Relaxed structures from a DFT study of HiPr-amd adsorbed on Ni/Si-terminated NiSi(111)

They can include metastable forms and reference structures, such as a clean host or a free molecule. Learned potentials proposed many of the starting structures, and made any amorphous part.

A slab (C8H18N2Ni56Si64), relaxed in rev-vdW-DF2 with the first 68 atoms held:
148
Lattice="12.7812 0 0 -2.3901 12.0786 0 0 0 27.5" pbc="T T F"
Si 12.391 1.375 6
Si 5.402 4.395 6
Si 11.195 7.415 6
Si 4.207 10.434 6
Ni 7.761 0.351 6.214
Ni 0.773 3.371 6.214
Ni 6.566 6.391 6.214
Ni -0.422 9.41 6.214
Si 2.795 2.331 6.349
Si 8.588 5.351 6.349
Si 1.6 8.37 6.349
Si 7.393 11.39 6.349
Si 8.068 2.721 6.425
Si 1.08 5.741 6.425
Si 6.873 8.76 6.425
Si -0.115 11.78 6.425
Ni 10.09 1.681 6.56
Ni 3.102 4.701 6.56
Ni 8.895 7.721 6.56
Ni 1.907 10.74 6.56
Si 5.46 0.657 6.774
Si 11.253 3.677 6.774
Si 4.265 6.697 6.774
Si 10.058 9.716 6.774
Ni 4.741 2.824 7.511
Ni 10.534 5.844 7.511
Ni 3.546 8.863 7.511
Ni 9.339 11.883 7.511
Ni 1.213 1.257 7.78
Ni 7.007 4.277 7.78
Ni 0.018 7.296 7.78
Ni 5.811 10.316 7.78
Si 7.483 0.404 8.517
Si 0.494 3.424 8.517
Si 6.288 6.443 8.517
Si -0.701 9.463 8.517
Ni 8.646 2.4 8.731
Ni 1.658 5.42 8.731
Ni 7.451 8.439 8.731
Ni 0.463 11.459 8.731
Si 10.668 1.36 8.866
Si 3.16 1.75 8.942
Si 3.68 4.379 8.866
Si 8.953 4.77 8.942
Si 9.473 7.399 8.866
Si 1.965 7.789 8.942
Si 2.485 10.419 8.866
Si 7.758 10.809 8.942
Ni 5.182 0.71 9.077
Ni 10.975 3.73 9.077
Ni 3.987 6.749 9.077
Ni 9.78 9.769 9.077
Si 6.345 2.706 9.291
Si -0.643 5.725 9.291
Si 5.15 8.745 9.291
Si -1.838 11.765 9.291
Ni -0.167 1.853 10.028
Ni 5.627 4.873 10.028
Ni -1.362 7.892 10.028
Ni 4.432 10.912 10.028
Ni 9.087 0.286 10.296
Ni 2.099 3.305 10.296
Ni 7.892 6.325 10.296
Ni 0.903 9.345 10.296
Si 8.368 2.453 11.033
Si 1.38 5.472 11.033
Si 7.173 8.492 11.033
Si 0.185 11.512 11.033
Ni 3.735 1.419 11.228
Ni 9.519 4.437 11.209
Ni 2.531 7.463 11.226
Ni 8.322 10.505 11.253
Si 5.763 0.363 11.438
Si 11.53 3.384 11.414
Si 4.542 6.401 11.413
Si 10.332 9.423 11.415
Si 11.022 0.79 11.471
Si 4.029 3.789 11.487
Si 9.816 6.809 11.496
Si 2.831 9.836 11.483
Ni 6.055 2.739 11.573
Ni -0.939 5.763 11.573
Ni 4.856 8.788 11.577
Ni -2.132 11.805 11.581
Si 1.446 1.724 11.789
Si 7.233 4.745 11.787
Si 0.244 7.762 11.792
Si 6.033 10.782 11.754
Ni 0.696 3.906 12.531
Ni 6.483 6.927 12.54
Ni -0.501 9.943 12.528
Ni 7.689 0.904 12.633
Ni 9.938 2.327 12.87
Ni 2.939 5.348 12.852
Ni 8.737 8.371 12.866
Ni 1.747 11.386 12.854
Si 3.419 1.371 13.624
Si 9.209 4.41 13.582
Si 2.212 7.402 13.627
Si 7.986 10.435 13.62
Ni 11.497 0.441 13.698
Ni 4.487 3.493 13.724
Ni 10.305 6.504 13.727
Ni 3.296 9.51 13.713
Si 6.398 2.362 13.924
Si -0.551 5.351 13.941
Si 5.215 8.368 13.921
Ni 5.617 10.648 13.925
Si -1.745 11.385 13.943
Ni 1.055 1.59 13.981
Si 11.903 2.823 13.989
Ni 6.834 4.642 13.975
Si 4.891 5.858 14.015
Ni -0.142 7.635 13.985
Si 10.709 8.873 14.01
Si 3.686 11.882 14.032
Si 1.08 9.566 14.247
Si 9.296 0.52 14.309
Si 2.269 3.528 14.256
Si 8.08 6.55 14.255
H 8.55 2.695 15.527
H 6.751 10.454 15.902
N 9.199 0.867 16.162
C 8.819 2.276 16.51
H 6.741 8.042 16.479
H 9.127 8.971 16.477
H 10.933 2.843 16.66
H 9.788 4.198 16.672
H 6.756 1.715 16.922
N 7.052 10.738 16.855
C 9.952 3.171 17.035
C 7.059 12.044 17.122
C 7.547 2.346 17.354
H 7.18 3.385 17.353
C 6.607 8.43 17.503
C 8.973 9.335 17.505
H 5.543 8.67 17.644
H 9.606 10.224 17.644
C 7.494 9.649 17.74
H 9.995 3.224 18.133
H 6.884 7.625 18.197
H 9.312 8.551 18.198
H 7.708 2.045 18.4
C 9.777 0.358 18.536
H 9.799 1.435 18.67
H 7.353 9.985 18.778
H 8.379 12.042 18.799
H 6.657 12.003 19.236

A slab (C8H18N2Ni56Si64), relaxed in rev-vdW-DF2 with the first 68 atoms held:
148
Lattice="12.7812 0 0 -2.3901 12.0786 0 0 0 27.5" pbc="T T F"
Si 12.391 1.375 6
Si 5.402 4.395 6
Si 11.195 7.415 6
Si 4.207 10.434 6
Ni 7.761 0.351 6.214
Ni 0.773 3.371 6.214
Ni 6.566 6.391 6.214
Ni -0.422 9.41 6.214
Si 2.795 2.331 6.349
Si 8.588 5.351 6.349
Si 1.6 8.37 6.349
Si 7.393 11.39 6.349
Si 8.068 2.721 6.425
Si 1.08 5.741 6.425
Si 6.873 8.76 6.425
Si -0.115 11.78 6.425
Ni 10.09 1.681 6.56
Ni 3.102 4.701 6.56
Ni 8.895 7.721 6.56
Ni 1.907 10.74 6.56
Si 5.46 0.657 6.774
Si 11.253 3.677 6.774
Si 4.265 6.697 6.774
Si 10.058 9.716 6.774
Ni 4.741 2.824 7.511
Ni 10.534 5.844 7.511
Ni 3.546 8.863 7.511
Ni 9.339 11.883 7.511
Ni 1.213 1.257 7.78
Ni 7.007 4.277 7.78
Ni 0.018 7.296 7.78
Ni 5.811 10.316 7.78
Si 7.483 0.404 8.517
Si 0.494 3.424 8.517
Si 6.288 6.443 8.517
Si -0.701 9.463 8.517
Ni 8.646 2.4 8.731
Ni 1.658 5.42 8.731
Ni 7.451 8.439 8.731
Ni 0.463 11.459 8.731
Si 10.668 1.36 8.866
Si 3.16 1.75 8.942
Si 3.68 4.379 8.866
Si 8.953 4.77 8.942
Si 9.473 7.399 8.866
Si 1.965 7.789 8.942
Si 2.485 10.419 8.866
Si 7.758 10.809 8.942
Ni 5.182 0.71 9.077
Ni 10.975 3.73 9.077
Ni 3.987 6.749 9.077
Ni 9.78 9.769 9.077
Si 6.345 2.706 9.291
Si -0.643 5.725 9.291
Si 5.15 8.745 9.291
Si -1.838 11.765 9.291
Ni -0.167 1.853 10.028
Ni 5.627 4.873 10.028
Ni -1.362 7.892 10.028
Ni 4.432 10.912 10.028
Ni 9.087 0.286 10.296
Ni 2.099 3.305 10.296
Ni 7.892 6.325 10.296
Ni 0.903 9.345 10.296
Si 8.368 2.453 11.033
Si 1.38 5.472 11.033
Si 7.173 8.492 11.033
Si 0.185 11.512 11.033
Ni 3.727 1.417 11.228
Ni 9.536 4.465 11.248
Ni 2.533 7.467 11.219
Ni 8.323 10.477 11.22
Si 5.733 0.346 11.419
Si 11.542 3.388 11.412
Si 4.524 6.41 11.401
Si 10.345 9.429 11.411
Si 11.015 0.772 11.493
Si 4.03 3.782 11.463
Si 9.829 6.827 11.482
Si 2.85 9.804 11.507
Ni 6.056 2.722 11.576
Ni -0.938 5.773 11.59
Ni 4.879 8.768 11.578
Ni -2.131 11.801 11.573
Si 7.265 4.705 11.723
Si 1.437 1.726 11.792
Si 0.256 7.765 11.792
Si 6.033 10.797 11.769
Ni 7.675 0.888 12.528
Ni 0.692 3.913 12.543
Ni 6.441 6.911 12.583
Ni -0.496 9.946 12.555
Ni 8.708 8.382 12.843
Ni 9.948 2.351 12.853
Ni 2.957 5.313 12.876
Ni 1.761 11.345 12.858
Si 3.38 1.311 13.631
Si 2.218 7.37 13.608
Si 7.992 10.465 13.597
Ni 11.498 0.473 13.728
Ni 4.491 3.402 13.691
Si 9.193 4.397 13.658
Ni 10.237 6.503 13.739
Ni 3.434 9.44 13.74
Ni 6.87 4.474 13.873
Si 4.96 5.669 13.92
Si -1.751 11.398 13.941
Ni 1.035 1.598 13.983
Si 6.374 2.238 13.966
Si 11.896 2.854 14.026
Si -0.575 5.381 13.956
Ni -0.156 7.649 13.975
Si 5.673 8.592 13.986
Si 10.681 8.87 13.982
Ni 5.674 10.806 13.959
Si 3.685 11.855 14.042
Si 2.282 3.5 14.241
Si 7.985 6.582 14.23
Si 1.164 9.526 14.233
Si 9.286 0.602 14.254
H 4.041 7.222 15.45
N 4.848 6.59 15.639
N 7.339 7.098 15.801
C 6.009 7.656 15.779
H 3.73 4.928 16.145
H 8.607 9.462 16.204
H 9.306 6.972 16.315
H 6.162 4.452 16.683
C 4.343 5.646 16.725
C 8.402 7.365 16.823
H 4.593 8.883 16.845
H 6.226 9.538 16.81
C 5.656 8.607 16.912
C 8.71 8.843 17.108
H 2.631 6.929 17.169
C 5.443 4.86 17.409
H 9.753 8.928 17.449
C 3.402 6.347 17.7
H 4.988 4.015 17.946
H 8.194 5.494 17.927
H 5.849 8.177 17.906
H 8.07 9.264 17.895
H 5.981 5.475 18.137
C 8.29 6.569 18.123
H 2.883 5.583 18.297
H 3.933 7.013 18.393
H 9.206 6.729 18.712
H 7.443 6.899 18.744

A slab (C8H18N2Ni56Si64), relaxed in rev-vdW-DF2 with the first 68 atoms held:
148
Lattice="12.7812 0 0 -2.3901 12.0786 0 0 0 27.5" pbc="T T F"
Si 12.391 1.375 6
Si 5.402 4.395 6
Si 11.195 7.415 6
Si 4.207 10.434 6
Ni 7.761 0.351 6.214
Ni 0.773 3.371 6.214
Ni 6.566 6.391 6.214
Ni -0.422 9.41 6.214
Si 2.795 2.331 6.349
Si 8.588 5.351 6.349
Si 1.6 8.37 6.349
Si 7.393 11.39 6.349
Si 8.068 2.721 6.425
Si 1.08 5.741 6.425
Si 6.873 8.76 6.425
Si -0.115 11.78 6.425
Ni 10.09 1.681 6.56
Ni 3.102 4.701 6.56
Ni 8.895 7.721 6.56
Ni 1.907 10.74 6.56
Si 5.46 0.657 6.774
Si 11.253 3.677 6.774
Si 4.265 6.697 6.774
Si 10.058 9.716 6.774
Ni 4.741 2.824 7.511
Ni 10.534 5.844 7.511
Ni 3.546 8.863 7.511
Ni 9.339 11.883 7.511
Ni 1.213 1.257 7.78
Ni 7.007 4.277 7.78
Ni 0.018 7.296 7.78
Ni 5.811 10.316 7.78
Si 7.483 0.404 8.517
Si 0.494 3.424 8.517
Si 6.288 6.443 8.517
Si -0.701 9.463 8.517
Ni 8.646 2.4 8.731
Ni 1.658 5.42 8.731
Ni 7.451 8.439 8.731
Ni 0.463 11.459 8.731
Si 10.668 1.36 8.866
Si 3.16 1.75 8.942
Si 3.68 4.379 8.866
Si 8.953 4.77 8.942
Si 9.473 7.399 8.866
Si 1.965 7.789 8.942
Si 2.485 10.419 8.866
Si 7.758 10.809 8.942
Ni 5.182 0.71 9.077
Ni 10.975 3.73 9.077
Ni 3.987 6.749 9.077
Ni 9.78 9.769 9.077
Si 6.345 2.706 9.291
Si -0.643 5.725 9.291
Si 5.15 8.745 9.291
Si -1.838 11.765 9.291
Ni -0.167 1.853 10.028
Ni 5.627 4.873 10.028
Ni -1.362 7.892 10.028
Ni 4.432 10.912 10.028
Ni 9.087 0.286 10.296
Ni 2.099 3.305 10.296
Ni 7.892 6.325 10.296
Ni 0.903 9.345 10.296
Si 8.368 2.453 11.033
Si 1.38 5.472 11.033
Si 7.173 8.492 11.033
Si 0.185 11.512 11.033
Ni 3.735 1.419 11.228
Ni 9.519 4.437 11.209
Ni 2.531 7.463 11.226
Ni 8.322 10.505 11.252
Si 5.763 0.363 11.438
Si 11.53 3.383 11.414
Si 4.542 6.401 11.413
Si 10.332 9.423 11.415
Si 11.022 0.79 11.47
Si 4.029 3.79 11.487
Si 9.816 6.809 11.495
Si 2.831 9.835 11.483
Ni 6.055 2.739 11.573
Ni -0.939 5.763 11.573
Ni 4.856 8.788 11.578
Ni -2.132 11.805 11.581
Si 1.446 1.724 11.789
Si 7.233 4.745 11.787
Si 0.244 7.762 11.792
Si 6.032 10.782 11.754
Ni 0.695 3.905 12.531
Ni 6.483 6.927 12.541
Ni -0.501 9.943 12.527
Ni 7.689 0.903 12.633
Ni 9.938 2.327 12.87
Ni 2.939 5.348 12.852
Ni 8.737 8.371 12.865
Ni 1.747 11.386 12.854
Si 3.419 1.371 13.624
Si 9.209 4.408 13.582
Si 2.212 7.402 13.627
Si 7.986 10.434 13.619
Ni 11.498 0.44 13.697
Ni 4.486 3.493 13.724
Ni 10.305 6.504 13.726
Ni 3.297 9.51 13.714
Si 6.396 2.362 13.923
Si -0.552 5.35 13.942
Si 5.215 8.368 13.922
Ni 5.618 10.648 13.926
Si -1.744 11.385 13.943
Ni 1.055 1.59 13.981
Si 11.903 2.822 13.99
Ni 6.833 4.641 13.975
Si 4.891 5.859 14.015
Ni -0.142 7.635 13.985
Si 10.709 8.873 14.009
Si 3.686 11.882 14.031
Si 1.08 9.566 14.247
Si 9.296 0.52 14.308
Si 2.268 3.528 14.256
Si 8.08 6.549 14.253
H 8.516 2.684 15.528
H 6.767 10.453 15.905
N 9.2 0.866 16.161
C 8.796 2.269 16.51
H 6.794 8.044 16.474
H 9.171 8.997 16.476
H 10.9 2.876 16.648
H 9.729 4.209 16.671
H 6.745 1.673 16.929
N 7.074 10.741 16.855
C 9.916 3.184 17.03
C 7.072 12.047 17.12
C 7.528 2.316 17.36
H 7.143 3.348 17.364
C 6.658 8.427 17.5
C 9.013 9.361 17.504
H 5.592 8.653 17.645
H 9.635 10.258 17.64
C 7.53 9.657 17.739
H 9.965 3.236 18.128
H 6.948 7.623 18.191
H 9.362 8.582 18.198
H 7.699 2.014 18.404
C 9.795 0.365 18.532
H 9.812 1.443 18.663
H 7.385 9.99 18.777
H 8.401 12.055 18.79
H 6.682 12.008 19.237

A slab (C8H18N2Ni56Si64), relaxed in rev-vdW-DF2 with the first 68 atoms held:
148
Lattice="12.7812 0 0 -2.3901 12.0786 0 0 0 27.5" pbc="T T F"
Si 12.391 1.375 6
Si 5.402 4.395 6
Si 11.195 7.415 6
Si 4.207 10.434 6
Ni 7.761 0.351 6.214
Ni 0.773 3.371 6.214
Ni 6.566 6.391 6.214
Ni -0.422 9.41 6.214
Si 2.795 2.331 6.349
Si 8.588 5.351 6.349
Si 1.6 8.37 6.349
Si 7.393 11.39 6.349
Si 8.068 2.721 6.425
Si 1.08 5.741 6.425
Si 6.873 8.76 6.425
Si -0.115 11.78 6.425
Ni 10.09 1.681 6.56
Ni 3.102 4.701 6.56
Ni 8.895 7.721 6.56
Ni 1.907 10.74 6.56
Si 5.46 0.657 6.774
Si 11.253 3.677 6.774
Si 4.265 6.697 6.774
Si 10.058 9.716 6.774
Ni 4.741 2.824 7.511
Ni 10.534 5.844 7.511
Ni 3.546 8.863 7.511
Ni 9.339 11.883 7.511
Ni 1.213 1.257 7.78
Ni 7.007 4.277 7.78
Ni 0.018 7.296 7.78
Ni 5.811 10.316 7.78
Si 7.483 0.404 8.517
Si 0.494 3.424 8.517
Si 6.288 6.443 8.517
Si -0.701 9.463 8.517
Ni 8.646 2.4 8.731
Ni 1.658 5.42 8.731
Ni 7.451 8.439 8.731
Ni 0.463 11.459 8.731
Si 10.668 1.36 8.866
Si 3.16 1.75 8.942
Si 3.68 4.379 8.866
Si 8.953 4.77 8.942
Si 9.473 7.399 8.866
Si 1.965 7.789 8.942
Si 2.485 10.419 8.866
Si 7.758 10.809 8.942
Ni 5.182 0.71 9.077
Ni 10.975 3.73 9.077
Ni 3.987 6.749 9.077
Ni 9.78 9.769 9.077
Si 6.345 2.706 9.291
Si -0.643 5.725 9.291
Si 5.15 8.745 9.291
Si -1.838 11.765 9.291
Ni -0.167 1.853 10.028
Ni 5.627 4.873 10.028
Ni -1.362 7.892 10.028
Ni 4.432 10.912 10.028
Ni 9.087 0.286 10.296
Ni 2.099 3.305 10.296
Ni 7.892 6.325 10.296
Ni 0.903 9.345 10.296
Si 8.368 2.453 11.033
Si 1.38 5.472 11.033
Si 7.173 8.492 11.033
Si 0.185 11.512 11.033
Ni 3.738 1.446 11.243
Ni 9.524 4.449 11.211
Ni 2.532 7.459 11.224
Ni 8.326 10.475 11.225
Si 5.746 0.369 11.415
Si 11.514 3.393 11.382
Si 4.558 6.413 11.409
Si 10.333 9.406 11.416
Si 11.018 0.763 11.469
Si 4.04 3.808 11.476
Si 9.84 6.786 11.507
Si 2.831 9.834 11.495
Ni 6.055 2.755 11.594
Ni -0.91 5.751 11.578
Ni 4.858 8.784 11.574
Ni -2.131 11.78 11.573
Si 1.46 1.695 11.73
Si 7.247 4.746 11.792
Si 0.244 7.777 11.773
Si 6.036 10.785 11.791
Ni 7.68 0.892 12.544
Ni -0.508 9.948 12.534
Ni 0.625 3.899 12.611
Ni 6.499 6.926 12.552
Ni 2.933 5.374 12.83
Ni 9.933 2.294 12.864
Ni 8.755 8.331 12.859
Ni 1.759 11.412 12.859
Si 3.383 1.395 13.63
Si 9.269 4.377 13.595
Si 2.202 7.434 13.617
Si 7.986 10.377 13.628
Ni 11.477 0.4 13.702
Ni 4.463 3.492 13.73
Ni 10.418 6.444 13.75
Ni 3.314 9.53 13.726
Ni 1.053 1.5 13.874
Si 5.236 8.376 13.941
Si 6.421 2.355 13.961
Si 11.878 2.689 13.954
Ni 6.854 4.625 13.977
Si -0.23 5.509 14.04
Si 4.902 5.85 13.993
Ni -0.121 7.749 13.959
Si 10.685 8.856 14.036
Ni 5.635 10.654 13.98
Si -1.795 11.333 13.965
Si 3.712 11.91 14.03
Si 9.269 0.479 14.247
Si 2.227 3.618 14.225
Si 8.146 6.511 14.23
Si 1.099 9.639 14.251
N 11.972 3.356 15.837
N 1.521 4.026 15.798
C 0.199 4.617 15.793
H 9.957 2.766 15.87
H -0.186 2.634 16.223
H 9.944 5.249 16.443
H 3.473 2.045 16.49
C 10.658 3.186 16.615
H 4.106 4.505 16.727
H -0.93 6.207 16.758
H 1.819 1.508 16.864
C -0.012 5.629 16.913
H 0.825 6.341 16.864
C 2.14 3.668 17.105
C 2.614 2.212 17.159
C 10.004 4.438 17.181
H 11.276 1.194 17.258
H 8.971 4.172 17.449
H 2.96 5.671 17.431
C 3.285 4.622 17.453
C 10.893 2.132 17.693
H 1.352 3.774 17.869
H -0.036 5.19 17.922
H 10.506 4.804 18.086
H 9.946 1.899 18.2
H 2.936 1.965 18.182
H 11.606 2.494 18.452
H 3.681 4.399 18.456

A slab (C8H18N2Ni56Si64), relaxed in rev-vdW-DF2 with the first 68 atoms held:
148
Lattice="12.7812 0 0 -2.3901 12.0786 0 0 0 27.5" pbc="T T F"
Si 12.391 1.375 6
Si 5.402 4.395 6
Si 11.195 7.415 6
Si 4.207 10.434 6
Ni 7.761 0.351 6.214
Ni 0.773 3.371 6.214
Ni 6.566 6.391 6.214
Ni -0.422 9.41 6.214
Si 2.795 2.331 6.349
Si 8.588 5.351 6.349
Si 1.6 8.37 6.349
Si 7.393 11.39 6.349
Si 8.068 2.721 6.425
Si 1.08 5.741 6.425
Si 6.873 8.76 6.425
Si -0.115 11.78 6.425
Ni 10.09 1.681 6.56
Ni 3.102 4.701 6.56
Ni 8.895 7.721 6.56
Ni 1.907 10.74 6.56
Si 5.46 0.657 6.774
Si 11.253 3.677 6.774
Si 4.265 6.697 6.774
Si 10.058 9.716 6.774
Ni 4.741 2.824 7.511
Ni 10.534 5.844 7.511
Ni 3.546 8.863 7.511
Ni 9.339 11.883 7.511
Ni 1.213 1.257 7.78
Ni 7.007 4.277 7.78
Ni 0.018 7.296 7.78
Ni 5.811 10.316 7.78
Si 7.483 0.404 8.517
Si 0.494 3.424 8.517
Si 6.288 6.443 8.517
Si -0.701 9.463 8.517
Ni 8.646 2.4 8.731
Ni 1.658 5.42 8.731
Ni 7.451 8.439 8.731
Ni 0.463 11.459 8.731
Si 10.668 1.36 8.866
Si 3.16 1.75 8.942
Si 3.68 4.379 8.866
Si 8.953 4.77 8.942
Si 9.473 7.399 8.866
Si 1.965 7.789 8.942
Si 2.485 10.419 8.866
Si 7.758 10.809 8.942
Ni 5.182 0.71 9.077
Ni 10.975 3.73 9.077
Ni 3.987 6.749 9.077
Ni 9.78 9.769 9.077
Si 6.345 2.706 9.291
Si -0.643 5.725 9.291
Si 5.15 8.745 9.291
Si -1.838 11.765 9.291
Ni -0.167 1.853 10.028
Ni 5.627 4.873 10.028
Ni -1.362 7.892 10.028
Ni 4.432 10.912 10.028
Ni 9.087 0.286 10.296
Ni 2.099 3.305 10.296
Ni 7.892 6.325 10.296
Ni 0.903 9.345 10.296
Si 8.368 2.453 11.033
Si 1.38 5.472 11.033
Si 7.173 8.492 11.033
Si 0.185 11.512 11.033
Ni 3.73 1.427 11.217
Ni 9.516 4.439 11.226
Ni 2.532 7.455 11.227
Ni 8.34 10.504 11.243
Si 5.723 0.371 11.403
Si 11.539 3.393 11.409
Si 4.539 6.385 11.419
Si 10.347 9.428 11.412
Si 11.022 0.789 11.48
Si 4.046 3.765 11.505
Si 9.82 6.813 11.493
Si 2.836 9.821 11.463
Ni 6.078 2.725 11.582
Ni -0.936 5.763 11.574
Ni 4.86 8.76 11.574
Ni -2.134 11.814 11.588
Si 6.067 10.746 11.729
Si 1.45 1.727 11.791
Si 7.227 4.76 11.771
Si 0.242 7.766 11.794
Ni 6.481 6.929 12.53
Ni -0.504 9.954 12.545
Ni 7.644 0.868 12.593
Ni 0.7 3.909 12.555
Ni 9.901 2.349 12.845
Ni 2.958 5.309 12.859
Ni 8.752 8.393 12.852
Ni 1.757 11.351 12.869
Si 3.404 1.331 13.6
Si 9.189 4.427 13.613
Si 2.188 7.354 13.63
Si 7.994 10.447 13.639
Ni 11.437 0.472 13.733
Ni 4.629 3.404 13.735
Ni 10.304 6.516 13.728
Ni 3.298 9.444 13.693
Si -0.552 5.366 13.942
Ni 5.674 10.534 13.883
Si 3.75 11.71 13.922
Ni 1.037 1.617 13.974
Si 6.876 2.555 13.974
Si 11.875 2.838 13.976
Ni 6.869 4.769 13.96
Si 4.88 5.824 14.044
Ni -0.16 7.644 13.985
Si 5.191 8.293 13.965
Si 10.699 8.897 14.027
Si -1.767 11.426 13.952
Si 2.362 3.491 14.234
Si 1.088 9.544 14.245
Si 9.197 0.572 14.257
Si 8.092 6.645 14.256
H 5.181 1.188 15.435
N 5.994 0.566 15.631
N 8.482 1.029 15.818
C 7.164 1.621 15.755
H 2.52 10.973 16.184
H 10.941 2.275 16.516
H 8.55 11.862 16.489
H 5.794 2.972 16.729
H 4.925 10.496 16.689
C 3.127 11.715 16.74
H 7.481 3.481 16.8
C 6.822 2.605 16.867
C 9.253 1.03 17.091
H 9.552 3.212 17.11
H 7.147 10.934 17.078
H 3.796 0.909 17.176
C 7.73 11.855 17.224
C 10.122 2.284 17.251
C 4.248 10.955 17.424
C 4.576 0.343 17.712
H 8.521 1.012 17.912
H 6.907 2.178 17.878
H 3.805 10.148 18.026
H 4.831 11.597 18.098
H 8.185 11.828 18.226
H 10.574 2.304 18.255
H 1.679 11.662 18.325
H 5.104 1.027 18.39
